Relaxed point defects in Ag2CuAsO4 (P1)

Each is one defect in a periodic cell, named by the atoms that it adds and removes. Nearby atoms may have rearranged, and its site needn't be the most stable one. Unless it was free, the lattice is the bulk crystal's, which may come from another functional.

Pd in place of one Ag atom (Ag15As8Cu8O32Pd, charge +1), loosely relaxed in r2SCAN:
64
Lattice="-0.7887 -10.0851 0.082 5.8938 0.6728 -8.5889 4.4969 4.4225 8.504" pbc="T T T"
As 5.465 -1.693 -6.509
As 5.01 -6.765 -6.442
O 4.542 -2.956 -5.855
O 4.13 -8.032 -5.724
O 5.717 -5.747 -5.251
O 6.194 -0.726 -5.312
Cu 4.521 -4.181 -4.36
Cu 4.851 0.795 -4.351
Ag 7.264 -7.249 -4.286
Ag 2.787 -2.165 -4.293
Ag 7.754 -2.177 -4.26
O 6.61 1.364 -3.208
O 3.552 -5.269 -3.101
O 6.333 -3.61 -3.078
O 3.845 -0.302 -3.105
As 7.323 -4.652 -2.166
As 2.276 -4.556 -2.184
As 7.645 0.431 -2.229
As 2.668 0.558 -2.177
Ag 4.306 -7.256 -1.992
Ag 4.731 -2.277 -2.009
O 6.376 -5.926 -1.556
O 6.775 -0.883 -1.576
O 1.402 -5.837 -1.5
O 1.679 -0.621 -1.387
O 2.975 -3.541 -0.979
O 8.344 1.395 -1.003
O 2.664 -8.577 -0.92
O 8.123 -3.833 -0.869
Cu 1.761 -2.107 -0.154
Cu 6.772 -2.096 -0.097
Cu 7.097 2.991 -0.126
Cu 1.34 -7.037 -0.003
Ag 4.62 -5.011 0.023
Ag 5.045 0.025 -0.024
Ag 9.981 0.035 -0.032
O 8.958 3.715 0.98
O 3.135 -6.452 1.132
O 5.748 -3.159 1.133
O 0.775 -3.148 1.101
O 3.525 -1.424 1.051
O 8.465 -1.417 1.073
O 6.156 1.9 1.127
O 0.381 -8.146 1.218
As 4.513 -2.375 2.064
Ag 1.918 -0.03 2.128
As 4.915 2.676 2.056
Ag 1.55 -5.128 2.337
Ag 6.564 -5.095 2.321
Ag 6.954 -0.051 2.292
O 3.597 -3.635 2.742
O 3.995 1.413 2.728
O 4.872 -6.43 3.328
O 5.245 -1.391 3.258
Cu 3.577 -4.874 4.211
Cu 3.942 0.145 4.161
Ag 6.858 -2.779 4.262
O 5.772 0.801 5.305
O 2.622 -6.042 5.401
O 5.339 -4.197 5.414
O 3.012 -0.965 5.418
Ag 4.099 1.982 6.397
Ag 3.753 -2.918 6.666
Pd 4.46 3.966 8.315

Pd in place of one Ag atom (Ag15As8Cu8O32Pd, charge -1, atomic moments summing to 1.9 μB), relaxed in r2SCAN:
64
Lattice="-0.7887 -10.0851 0.082 5.8938 0.6728 -8.5889 4.4969 4.4225 8.504" pbc="T T T"
Ag 5.505 -4.359 -8.537
As 5.004 -6.779 -6.465
As 5.448 -1.712 -6.496
O 4.121 -8.066 -5.793
O 4.508 -2.971 -5.848
O 6.177 -0.752 -5.29
O 5.69 -5.792 -5.239
Cu 4.854 0.812 -4.379
Ag 7.32 -7.206 -4.274
Cu 4.51 -4.18 -4.348
Ag 2.799 -2.136 -4.255
Ag 2.39 -7.19 -4.226
O 6.626 1.396 -3.235
O 3.543 -5.294 -3.104
O 6.3 -3.63 -3.147
O 3.882 -0.284 -3.111
As 2.266 -4.575 -2.192
As 7.309 -4.611 -2.181
As 7.631 0.438 -2.247
As 2.675 0.535 -2.18
Ag 4.323 -7.271 -1.958
Ag 4.718 -2.292 -1.983
O 1.384 -5.875 -1.551
O 6.377 -5.896 -1.564
O 6.754 -0.891 -1.643
O 1.735 -0.679 -1.428
O 2.964 -3.594 -0.964
O 8.306 1.377 -0.991
O 2.661 -8.588 -0.921
O 8.052 -3.709 -0.931
Cu 1.764 -2.131 -0.113
Cu 6.745 -2.053 -0.108
Cu 7.11 3.023 -0.13
Cu 1.331 -7.04 -0.028
Ag 4.652 -4.986 0.024
Ag 5.056 0.034 -0.012
O 8.932 3.68 1.009
O 3.129 -6.439 1.126
O 3.52 -1.437 1.059
O 8.475 -1.411 1.056
O 6.159 1.916 1.113
O 0.397 -8.141 1.215
O 0.775 -3.199 1.166
O 5.771 -3.136 1.157
As 4.909 2.677 2.038
As 4.521 -2.37 2.077
Ag 1.898 -0.045 2.148
Ag 6.56 -5.098 2.335
Ag 6.961 -0.043 2.301
Ag 1.544 -5.162 2.39
O 3.613 -3.642 2.742
O 3.995 1.395 2.68
O 4.854 -6.447 3.331
O 5.24 -1.384 3.275
Cu 3.589 -4.87 4.22
Cu 3.942 0.172 4.157
Ag 1.877 -2.839 4.338
O 5.767 0.8 5.308
O 2.626 -6.023 5.417
O 5.356 -4.212 5.402
O 3.019 -0.944 5.418
Ag 4.126 1.994 6.474
Ag 3.763 -2.922 6.668
Pd 4.487 3.998 8.333

Pd in place of one Ag atom (Ag15As8Cu8O32Pd, atomic moments summing to 1 μB), relaxed in r2SCAN:
64
Lattice="-0.7887 -10.0851 0.082 5.8938 0.6728 -8.5889 4.4969 4.4225 8.504" pbc="T T T"
Ag 5.494 -4.378 -8.539
As 5.014 -6.79 -6.465
As 5.469 -1.726 -6.5
O 4.136 -8.079 -5.789
O 4.53 -2.982 -5.842
O 6.197 -0.765 -5.295
O 5.701 -5.803 -5.24
Cu 4.505 -4.192 -4.352
Cu 4.854 0.802 -4.382
Ag 7.315 -7.222 -4.27
Ag 2.79 -2.159 -4.281
Ag 2.385 -7.209 -4.24
O 6.63 1.374 -3.236
O 3.545 -5.301 -3.113
O 6.304 -3.643 -3.138
O 3.875 -0.289 -3.126
As 2.287 -4.573 -2.185
As 7.317 -4.622 -2.174
As 7.641 0.428 -2.246
As 2.684 0.535 -2.18
Ag 4.332 -7.27 -1.989
Ag 4.727 -2.275 -2.033
O 6.385 -5.905 -1.553
O 6.767 -0.896 -1.628
O 1.408 -5.859 -1.52
O 1.755 -0.674 -1.412
O 3.005 -3.583 -0.977
O 8.32 1.377 -0.999
O 2.687 -8.582 -0.934
O 8.063 -3.723 -0.925
Cu 1.785 -2.137 -0.108
Cu 6.727 -2.065 -0.112
Cu 7.103 3.006 -0.133
Cu 1.342 -7.042 -0.02
Ag 4.638 -5.01 0.034
Ag 5.036 0.02 -0.014
O 8.946 3.66 1.009
O 3.13 -6.452 1.141
O 5.767 -3.145 1.148
O 3.521 -1.444 1.077
O 8.478 -1.428 1.058
O 6.159 1.907 1.114
O 0.402 -8.15 1.205
O 0.789 -3.214 1.155
As 4.53 -2.376 2.084
As 4.918 2.672 2.05
Ag 1.903 -0.04 2.151
Ag 6.573 -5.106 2.306
Ag 6.967 -0.053 2.269
Ag 1.543 -5.166 2.386
O 4.014 1.395 2.713
O 3.636 -3.653 2.758
O 4.874 -6.44 3.328
O 5.259 -1.387 3.273
Cu 3.584 -4.879 4.226
Cu 3.944 0.155 4.167
Ag 1.872 -2.86 4.334
O 5.777 0.795 5.321
O 2.629 -6.032 5.417
O 5.359 -4.209 5.412
O 3.025 -0.961 5.419
Ag 4.138 1.991 6.473
Ag 3.765 -2.934 6.671
Pd 4.498 3.978 8.336

Pd in place of one Ag atom (Ag15As8Cu8O32Pd, charge +3), loosely relaxed in r2SCAN:
64
Lattice="-0.7887 -10.0851 0.082 5.8938 0.6728 -8.5889 4.4969 4.4225 8.504" pbc="T T T"
Ag 5.835 0.298 -8.412
As 5.037 -6.862 -6.539
Pd 6.584 -4.006 -6.32
As 5.226 -2.047 -6.043
O 4.162 -8.104 -5.777
O 5.868 -5.877 -5.343
O 6.077 -0.815 -5.159
O 4.003 -2.708 -4.971
Cu 4.787 -4.446 -4.587
Cu 4.917 0.71 -4.387
Ag 7.726 -2.258 -4.241
O 3.484 -5.445 -3.438
O 6.68 1.391 -3.265
O 6.313 -3.702 -3.118
O 3.911 -0.233 -3.035
As 2.36 -4.671 -2.395
As 7.684 0.448 -2.255
As 7.316 -4.653 -2.117
Ag 4.867 -2.14 -2.14
As 2.674 0.523 -2.097
Ag 4.353 -7.292 -2.032
O 1.45 -5.884 -1.614
O 6.81 -0.791 -1.477
O 6.348 -5.86 -1.392
O 3.295 -3.668 -1.349
O 1.775 -0.704 -1.303
O 8.422 1.48 -1.096
O 2.655 -8.527 -0.882
O 8.078 -3.698 -0.918
Cu 2.342 -2.274 -0.271
Cu 1.374 -7.059 -0.092
Cu 7.154 2.905 -0.063
Ag 4.534 -5.128 0.035
Cu 6.774 -2.093 -0.016
Ag 5.049 0.034 -0.01
O 2.413 -4.956 0.949
O 1.831 -3.659 0.925
O 0.389 -8.239 1.101
O 8.505 -1.418 1.072
O 6.071 1.937 1.132
O 5.709 -3.188 1.185
O 3.56 -1.372 1.153
O 8.948 3.237 1.181
As 4.613 2.733 1.812
Ag 6.565 -5.24 2.194
As 4.567 -2.33 2.166
Ag 6.973 0.101 2.188
Ag 1.9 -0.176 2.341
O 4.045 1.438 2.852
O 4.611 -6.231 3.045
O 3.65 -3.404 3.093
O 5.401 -1.3 3.25
Cu 3.595 -4.978 4.202
Ag 6.828 -2.975 4.203
Cu 4.066 0.062 4.154
Ag 2.316 2.076 4.215
Ag 6.657 2.672 4.355
O 5.772 0.768 5.282
O 5.36 -4.271 5.435
O 3.028 -1.013 5.411
O 2.611 -6.094 5.466
Ag 4.281 2.077 6.518
Ag 3.746 -3.006 6.558
Ag 4.065 -0.719 8.278

Au in place of one Ag atom (Ag15As8AuCu8O32), relaxed in r2SCAN:
64
Lattice="-0.7887 -10.0851 0.082 5.8938 0.6728 -8.5889 4.4969 4.4225 8.504" pbc="T T T"
As 5.395 -1.683 -6.468
As 5.017 -6.699 -6.442
O 4.109 -7.976 -5.795
O 4.575 -2.999 -5.771
O 6.179 -0.704 -5.308
O 5.75 -5.736 -5.23
Cu 4.894 0.915 -4.422
Ag 7.326 -7.204 -4.251
Cu 4.475 -4.201 -4.298
Ag 2.32 -7.216 -4.181
Ag 2.757 -2.165 -4.226
Ag 7.712 -2.149 -4.244
O 4.021 -0.208 -3.192
O 6.657 1.437 -3.191
O 3.522 -5.321 -3.083
O 6.236 -3.586 -3.087
As 2.246 -4.609 -2.157
As 7.252 -4.582 -2.153
As 2.726 0.41 -2.229
As 7.665 0.473 -2.213
Ag 4.274 -7.32 -1.922
Ag 4.637 -2.255 -1.947
O 2.103 -1.098 -1.72
O 1.381 -5.954 -1.576
O 6.775 -0.825 -1.563
O 6.355 -5.88 -1.525
O 3.364 1.373 -0.972
O 8.391 1.44 -1.005
O 2.927 -3.683 -0.893
O 8.005 -3.655 -0.911
Cu 1.679 -2.026 -0.147
Cu 6.718 -2.019 -0.074
Cu 7.096 3.008 -0.112
Cu 1.319 -7.069 -0.04
Ag -0.352 -5.015 0.035
Ag 5.026 0.022 0.007
Ag 4.612 -5.026 0.052
O 3.094 -6.475 1.146
O 0.729 -3.08 1.123
O 5.748 -3.133 1.149
O 3.498 -1.439 1.082
O 8.494 -1.344 1.065
O 6.13 1.897 1.12
O 8.79 3.631 1.098
O 0.388 -8.114 1.239
As 4.507 -2.371 2.085
Ag 1.908 -0.034 2.149
As 4.89 2.658 2.058
Ag 1.539 -5.066 2.311
Ag 6.955 -0.029 2.319
Ag 6.523 -5.067 2.363
O 3.986 1.375 2.711
O 3.608 -3.648 2.757
O 4.829 -6.462 3.348
O 5.241 -1.395 3.283
Cu 3.546 -4.86 4.228
Cu 3.94 0.168 4.188
O 2.573 -5.975 5.438
O 5.337 -4.352 5.416
O 3.009 -0.955 5.431
O 5.725 0.76 5.364
Ag 4.171 2.159 6.525
Ag 3.794 -2.951 6.601
Au 4.559 4.348 8.358

Ta in place of one Ag atom (Ag15As8Cu8O32Ta, charge +4), loosely relaxed in r2SCAN:
64
Lattice="-0.7887 -10.0851 0.082 5.8938 0.6728 -8.5889 4.4969 4.4225 8.504" pbc="T T T"
Ta 5.183 -9.263 -8.196
As 4.972 -6.807 -6.563
As 5.587 -1.868 -6.5
O 4.465 -8.49 -6.308
O 4.519 -3.085 -6.032
O 5.693 -6.015 -5.27
O 6.125 -0.882 -5.217
Cu 4.813 0.674 -4.504
Cu 4.443 -4.15 -4.443
Ag 2.415 -7.263 -4.278
Ag 8.106 2.739 -4.35
O 6.491 1.349 -3.272
O 3.55 -5.169 -3.122
O 3.719 -0.277 -3.102
O 6.447 -3.591 -2.966
Ag 4.303 -7.155 -2.193
As 7.327 -4.791 -2.198
As 2.314 -4.396 -2.191
As 7.524 0.479 -2.224
Ag 4.762 -2.2 -2.055
As 2.624 0.636 -2.144
O 6.72 -0.872 -1.586
O 6.306 -5.895 -1.46
O 1.402 -5.619 -1.456
O 2.683 -8.438 -1.004
O 3.042 -3.364 -1.025
O 1.56 -0.313 -0.956
O 8.222 1.47 -1.013
O 8.37 -4.169 -0.85
Cu 1.444 -6.953 -0.074
Ag 9.898 0.047 -0.086
Cu 6.954 2.984 -0.125
Cu 1.824 -2.007 -0.035
Cu 6.575 -1.904 -0.032
Ag 4.86 0.089 0.043
Ag 4.504 -4.939 0.087
O 0.232 -8.204 0.835
O 9.385 3.718 0.872
O 8.373 -1.475 1.048
O 3.072 -6.462 1.14
O 0.924 -3.242 1.134
O 6.11 1.893 1.128
O 5.79 -3.119 1.191
O 3.525 -1.421 1.201
As 4.851 2.646 2.046
As 4.536 -2.415 2.161
Ag 6.452 -5.151 2.319
Ag 6.842 -0.043 2.307
Ag 1.532 -5.195 2.365
Ag 2.056 -0.337 2.617
O 3.943 1.357 2.683
O 3.64 -3.717 2.781
O 4.81 -6.463 3.319
O 5.264 -1.462 3.39
Ag 7.324 2.336 4.098
Cu 3.554 -5.01 4.212
Cu 4.078 0.201 4.244
Ag 1.924 -2.943 4.338
O 5.802 0.957 5.294
O 2.622 -6.209 5.42
O 5.189 -4.288 5.443
O 2.914 -0.84 5.394
Ag 4.058 -2.552 6.161
Ag 4.137 1.878 6.577

Ta in place of one Ag atom (Ag15As8Cu8O32Ta, charge +2), loosely relaxed in r2SCAN:
64
Lattice="-0.7887 -10.0851 0.082 5.8938 0.6728 -8.5889 4.4969 4.4225 8.504" pbc="T T T"
As 5.056 -6.6 -6.493
As 5.518 -1.799 -6.451
O 4.418 -8.21 -6.077
O 4.431 -2.934 -5.838
O 5.917 -5.843 -5.276
O 6.257 -0.817 -5.262
Cu 4.944 0.853 -4.514
Cu 4.48 -4.128 -4.357
Ag 2.496 -7.168 -4.238
O 4.046 -0.215 -3.281
O 6.728 1.364 -3.258
O 3.637 -5.332 -3.145
O 6.311 -3.614 -3.016
As 2.583 0.214 -2.341
As 7.215 -4.766 -2.196
As 2.4 -4.546 -2.238
As 7.72 0.48 -2.19
Ag 4.745 -2.082 -2.086
Ag 4.24 -7.496 -2.01
O 6.262 -6.007 -1.586
O 6.883 -0.864 -1.586
O 1.43 -5.738 -1.536
O 2.498 -8.668 -1.169
O 3.165 -3.583 -1.033
O 8.39 1.486 -0.978
O 7.988 -4.027 -0.772
Cu 2.1 -2.12 -0.37
Cu 1.364 -7.182 -0.248
O 0.875 -0.693 -0.217
Cu 6.95 2.908 -0.195
Cu 6.6 -1.86 -0.051
Ag 4.81 0.097 -0.11
Ag -0.329 -5.068 -0.003
Ag 4.626 -5.04 0.204
Ta 9.223 -4.665 0.522
O 0.085 -8.153 0.848
O 2.998 -6.588 1.039
O 0.722 -3.182 1.067
O 5.821 -3.09 1.142
O 3.504 -1.459 1.126
O 6.1 1.856 1.108
O 8.391 -1.306 1.166
O 9.058 3.861 1.208
As 4.789 2.576 1.981
As 4.532 -2.416 2.086
Ag 1.642 -5.04 2.205
Ag 6.824 -0.009 2.401
O 3.702 -3.794 2.647
Ag 2.088 -0.23 2.565
O 3.924 1.249 2.605
Ag 6.341 -5.08 2.671
O 5.423 3.515 3.249
O 5.218 -1.482 3.346
Cu 3.546 -4.936 4.218
Cu 4.114 0.206 4.233
Ag 7.282 2.415 4.192
Ag 2.34 2.146 4.324
Ag 1.903 -2.901 4.375
O 5.502 -4.397 5.056
O 5.919 0.837 5.243
O 2.64 -6.063 5.506
O 3.133 -0.876 5.496
Ag 4.293 -2.731 5.831
Ag 4.332 1.984 6.561

Ta in place of one Ag atom (Ag15As8Cu8O32Ta, charge +3, atomic moments summing to 0.9 μB), loosely relaxed in r2SCAN:
64
Lattice="-0.7887 -10.0851 0.082 5.8938 0.6728 -8.5889 4.4969 4.4225 8.504" pbc="T T T"
As 5.099 -6.715 -6.549
As 5.286 -1.858 -6.421
O 4.199 -3.014 -5.826
O 6.109 -5.546 -5.673
O 4.402 -7.729 -5.403
O 5.957 -0.79 -5.292
Cu 4.191 -4.119 -4.341
Cu 4.88 0.815 -4.346
Ag 8.064 2.757 -4.216
O 7.025 -3.824 -3.957
O 6.587 1.365 -3.151
O 3.557 -5.273 -3.054
O 3.895 -0.301 -3.131
As 7.547 -4.689 -2.453
As 2.674 0.454 -2.164
As 2.247 -4.622 -2.117
As 7.527 0.454 -2.06
Ag 4.223 -7.295 -1.968
Ag 4.644 -2.276 -1.972
O 6.418 -5.845 -1.932
O 1.405 -5.973 -1.55
O 6.648 -0.916 -1.553
O 1.754 -0.816 -1.501
O 7.935 -3.569 -1.253
O 2.616 -8.652 -0.89
O 2.943 -3.702 -0.847
O 8.14 1.408 -0.79
Ag 4.916 -4.774 -0.336
Cu 7.107 3.153 -0.297
Cu 1.258 -7.178 -0.124
Cu 1.862 -2.134 -0.036
Cu 6.619 -2.092 -0.038
Ag 0.046 -0.06 -0.028
Ag 4.938 0.031 0.118
O 5.743 2.239 0.73
O 9.059 3.427 0.811
O 8.469 -1.417 1.05
O 0.341 -8.288 1.116
O 3.372 -1.508 1.179
O 5.682 -3.191 1.282
O 0.833 -3.58 1.66
O 2.719 -6.233 1.761
Ag 6.821 -5.085 2.146
As 4.874 2.754 2.094
As 4.403 -2.432 2.155
Ag 6.789 -0.157 2.242
Ag 1.951 -0.001 2.362
Ta 1.702 -4.932 2.781
O 4.135 1.392 2.768
O 3.389 -3.718 2.861
O 5.059 -6.36 3.172
O 5.048 -1.53 3.435
Ag 6.878 -2.772 4.224
Cu 3.934 -4.978 4.292
Ag 1.958 -2.161 4.305
Cu 3.966 0.168 4.275
Ag 7.057 2.336 4.499
O 5.417 -4.224 5.4
O 5.703 0.748 5.425
O 2.966 -6.232 5.455
O 3.068 -0.793 5.72
Ag 3.788 -2.92 6.518
Ag 4.173 1.915 6.827
Ag 4.074 -0.64 8.383

Mo in place of one Ag atom (Ag15As8Cu8MoO32, charge +3), loosely relaxed in r2SCAN:
64
Lattice="-0.7887 -10.0851 0.082 5.8938 0.6728 -8.5889 4.4969 4.4225 8.504" pbc="T T T"
As 5.401 -1.884 -6.381
As 4.972 -6.775 -6.025
O 4.116 -8.303 -5.756
O 4.614 -3.276 -5.831
O 6.029 -0.876 -5.169
Ag 2.415 -7.225 -4.251
Ag 7.149 -7.093 -4.344
Cu 4.763 0.681 -4.323
Cu 4.347 -4.21 -4.2
Ag 7.675 -2.125 -4.111
O 6.227 -3.745 -3.247
O 6.608 1.459 -3.208
O 3.805 -0.354 -3.028
O 3.583 -5.248 -2.79
As 7.361 -4.628 -2.316
As 7.677 0.506 -2.288
Ag 4.887 -2.196 -2.218
As 2.524 0.439 -2.169
As 2.123 -4.812 -1.995
Ag 4.238 -7.461 -1.877
O 1.312 -6.245 -1.632
O 6.59 -5.996 -1.649
O 1.529 -0.799 -1.56
O 6.808 -0.801 -1.611
O 8.019 -3.603 -1.115
O 8.475 1.394 -1.062
O 2.434 -8.701 -0.847
Ag 4.976 -4.878 -0.367
O 2.618 -4.201 -0.422
Cu 7.189 2.956 -0.189
Cu 6.823 -1.996 -0.093
Ag 5.036 0.051 -0.138
Cu 1.056 -7.219 -0.032
Cu 1.568 -1.799 0.007
Ag 9.624 -0.212 0.092
Ag 9.375 -4.807 0.348
O 3.44 -1.337 1.033
O 6.137 1.906 1.027
O 8.977 3.384 0.986
O 3.311 -6.277 1.148
O 5.696 -3.11 1.064
O 0.95 -3.109 1.272
O 0.277 -8.117 1.387
O 8.343 -1.574 1.373
Mo 2.216 -4.687 1.509
As 4.513 -2.254 1.959
Ag 6.671 -5.075 2.109
As 5.043 2.71 2.067
Ag 6.917 -0.034 2.342
Ag 1.832 -0.02 2.351
O 1.124 -5.392 2.567
O 3.483 -3.661 2.56
O 4.002 1.577 2.753
O 5.059 -6.367 3.258
O 5.118 -1.5 3.337
Cu 3.781 -4.831 4.141
Cu 3.917 0.258 4.118
Ag 7.09 2.177 4.442
O 2.646 -5.983 5.22
O 5.344 -4.263 5.316
O 2.971 -0.906 5.282
O 5.721 0.717 5.615
Ag 3.713 -2.903 6.492
Ag 4.088 2.194 6.482

Mo in place of one Ag atom (Ag15As8Cu8MoO32, charge +1), loosely relaxed in r2SCAN:
64
Lattice="-0.7887 -10.0851 0.082 5.8938 0.6728 -8.5889 4.4969 4.4225 8.504" pbc="T T T"
Ag 5.466 -4.633 -8.439
Mo 4.915 -8.856 -8.07
As 5.383 -1.794 -6.573
O 4.83 -8.394 -6.188
O 4.332 -2.94 -5.873
As 4.355 -6.517 -5.748
O 5.89 -5.867 -5.322
O 6.209 -0.951 -5.334
Cu 4.996 0.695 -4.635
Ag 2.476 -7.304 -4.306
Cu 4.469 -4.045 -4.318
Ag 7.72 -2.226 -4.204
Ag 8.119 2.884 -4.24
O 4.005 -0.227 -3.323
O 6.67 1.267 -3.23
O 3.607 -5.203 -3.049
O 6.267 -3.641 -2.977
As 2.658 0.292 -2.261
As 7.247 -4.734 -2.158
As 7.712 0.431 -2.177
Ag 4.307 -7.312 -2.094
As 2.33 -4.487 -2.15
Ag 4.74 -2.047 -2.044
O 6.391 -6.099 -1.658
O 7.056 -1.053 -1.663
O 1.398 -5.693 -1.42
O 2.756 -8.642 -1.156
O 3.123 -3.518 -0.963
O 8.306 1.391 -0.901
O 7.88 -4.003 -0.679
Cu 1.995 -2.144 -0.197
O 0.74 -0.764 -0.232
Cu 7.026 2.987 -0.151
Cu 1.621 -7.236 -0.102
Cu 6.608 -1.899 -0.069
Ag 4.887 0.068 -0.033
O 0.071 -8.209 0.127
Ag 4.672 -4.977 0.105
O 0.597 -3.277 1.012
O 3.046 -6.462 1.071
O 6.109 1.954 1.126
O 8.969 3.839 1.088
O 5.721 -3.038 1.153
O 8.457 -1.507 1.175
O 3.407 -1.38 1.198
As 4.826 2.688 2.016
As 4.464 -2.348 2.127
Ag 6.833 0.01 2.213
Ag 1.486 -5.082 2.317
Ag 6.474 -5.135 2.448
Ag 1.989 -0.101 2.612
O 3.942 1.374 2.62
O 3.618 -3.708 2.695
O 4.693 -6.424 3.326
O 5.205 -1.401 3.341
Cu 3.546 -4.851 4.236
Cu 4.063 0.317 4.203
Ag 7.24 2.424 4.247
O 5.558 -4.263 5.201
O 5.858 0.916 5.34
O 3.174 -0.778 5.481
O 2.717 -5.965 5.569
Ag 4.246 -2.643 5.852
Ag 4.182 1.96 6.647

Mo in place of one Ag atom (Ag15As8Cu8MoO32, charge +2, atomic moments summing to 0.9 μB), loosely relaxed in r2SCAN:
64
Lattice="-0.7887 -10.0851 0.082 5.8938 0.6728 -8.5889 4.4969 4.4225 8.504" pbc="T T T"
Ag 4.884 -9.227 -8.16
As 5.396 -1.852 -6.351
As 4.98 -6.786 -6.017
O 4.147 -8.328 -5.784
O 4.596 -3.247 -5.82
O 6.033 -0.881 -5.113
Ag 7.184 -7.113 -4.365
Ag 2.405 -7.218 -4.262
Cu 4.76 0.72 -4.313
Cu 4.336 -4.195 -4.206
Ag 7.723 -2.156 -4.169
Ag 2.601 -2.226 -4.061
O 6.207 -3.738 -3.232
O 6.633 1.472 -3.208
O 3.824 -0.332 -3.016
O 3.577 -5.25 -2.812
As 7.337 -4.63 -2.31
As 7.695 0.509 -2.292
Ag 4.889 -2.182 -2.194
As 2.533 0.449 -2.163
As 2.127 -4.806 -2.004
Ag 4.241 -7.458 -1.873
O 1.325 -6.248 -1.643
O 6.564 -5.994 -1.635
O 1.544 -0.803 -1.574
O 6.823 -0.795 -1.622
O 8.014 -3.612 -1.115
O 8.489 1.399 -1.062
O 2.442 -8.707 -0.829
O 2.616 -4.177 -0.451
Ag 4.958 -4.895 -0.322
Cu 7.191 2.956 -0.175
Cu 6.839 -1.973 -0.099
Ag 5.047 0.059 -0.104
Cu 1.07 -7.207 -0.034
Cu 1.542 -1.796 -0.007
Ag 9.637 -0.198 0.1
O 5.71 -3.087 1.031
O 3.438 -1.35 1.022
O 3.311 -6.332 1.118
O 6.17 1.901 1.062
O 8.94 3.43 1.051
O 0.923 -3.051 1.309
O 0.292 -8.112 1.387
O 8.362 -1.573 1.378
Mo 2.143 -4.727 1.479
As 4.49 -2.3 1.946
As 5.048 2.724 2.064
Ag 6.635 -5.034 2.159
Ag 6.905 -0.058 2.347
Ag 1.84 -0.037 2.344
O 1.047 -5.472 2.507
O 3.551 -3.718 2.492
O 4.033 1.563 2.751
O 5.042 -6.363 3.281
O 5.114 -1.522 3.311
Cu 3.723 -4.806 4.148
Cu 3.927 0.246 4.107
O 2.613 -5.992 5.223
O 5.344 -4.262 5.329
O 2.991 -0.907 5.285
O 5.717 0.708 5.592
Ag 3.713 -2.909 6.491
Ag 4.098 2.204 6.484

Pt in place of one Ag atom (Ag15As8Cu8O32Pt, charge +1), loosely relaxed in r2SCAN:
64
Lattice="-0.7887 -10.0851 0.082 5.8938 0.6728 -8.5889 4.4969 4.4225 8.504" pbc="T T T"
As 5.505 -1.682 -6.498
As 5.009 -6.742 -6.438
O 4.546 -2.928 -5.868
O 4.15 -8.028 -5.733
O 6.235 -0.728 -5.301
O 5.701 -5.72 -5.24
Cu 4.533 -4.142 -4.365
Cu 4.838 0.814 -4.358
Ag 8.025 2.798 -4.387
Ag 2.792 -2.146 -4.285
Ag 7.759 -2.199 -4.229
O 6.593 1.343 -3.202
O 3.591 -5.261 -3.122
O 3.828 -0.281 -3.11
O 6.393 -3.611 -2.98
As 7.371 -4.738 -2.171
As 2.311 -4.57 -2.199
As 7.624 0.41 -2.223
As 2.648 0.581 -2.19
Ag 4.293 -7.26 -2.007
Ag 4.736 -2.265 -2.007
O 6.4 -6 -1.586
O 6.774 -0.924 -1.589
O 1.445 -5.87 -1.549
O 1.688 -0.654 -1.411
O 3.014 -3.577 -0.976
O 8.303 1.363 -0.978
O 2.639 -8.575 -0.916
O 8.267 -4.027 -0.854
Cu 1.817 -2.173 -0.142
Cu 7.075 2.966 -0.142
Cu 1.332 -6.998 -0.019
Ag 4.654 -5.023 0.029
Cu 6.704 -2.021 -0.049
Ag 5.012 0.066 0.001
Ag 9.983 0.052 -0.049
O 9.024 3.757 0.972
O 3.143 -6.449 1.14
O 0.796 -3.172 1.109
O 5.754 -3.151 1.15
O 3.515 -1.439 1.051
O 8.46 -1.416 1.061
O 6.167 1.906 1.141
O 0.417 -8.077 1.244
As 4.506 -2.379 2.075
Ag 1.914 0.005 2.078
As 4.921 2.681 2.067
Ag 1.548 -5.148 2.349
Ag 6.58 -5.093 2.314
Ag 6.954 -0.049 2.289
O 3.589 -3.639 2.744
O 4.012 1.411 2.736
O 4.891 -6.417 3.325
O 5.232 -1.385 3.262
Cu 3.571 -4.892 4.197
Cu 3.924 0.13 4.158
Ag 6.846 -2.771 4.261
O 2.61 -6.11 5.324
O 5.808 0.791 5.295
O 5.29 -4.19 5.426
O 3.008 -0.97 5.434
Ag 4.094 1.873 6.366
Ag 3.723 -2.91 6.715
Pt 4.545 3.863 8.284
